Relaxed surfaces of WTeSe3Mo (Pm)

Miller indices refer to the conventional cell with roughly a = 5.8 Å, b = 3.3 Å, c = 30.0 Å, beta = 90.0°. A slab's termination, or an adsorbate's site, needn't be the most stable one. Unless it was free, the lattice is the bulk crystal's, which may come from another functional.

A (001) slab (4 Mo, 12 Se, 4 Te and 4 W atoms), relaxed in r2SCAN with the first 12 atoms held:
24
Lattice="3.3746 0 0 0 5.8342 0 0 0 39.4845" pbc="T T F"
Se 0 0.001 14.677
Se 1.687 2.926 14.677
Mo 1.687 0.977 16.311
Mo 0 3.894 16.318
Se 0 0.009 17.952
Se 1.687 2.918 17.952
Te 0 3.884 21.484
Se 1.687 0.972 21.764
W 1.687 2.913 23.379
W 0 5.83 23.378
Se 0 3.89 24.993
Te 1.687 0.967 25.273
Te 0 3.886 7.37
Se 1.687 0.974 7.654
Mo 1.687 2.916 9.26
Mo 0 5.831 9.258
Se 0 3.89 10.869
Te 1.687 0.969 11.147
Se 0 0.002 28.827
Se 1.687 2.924 28.826
W 1.687 0.977 30.468
W 0 3.893 30.471
Se 0 0.006 32.11
Se 1.687 2.921 32.111
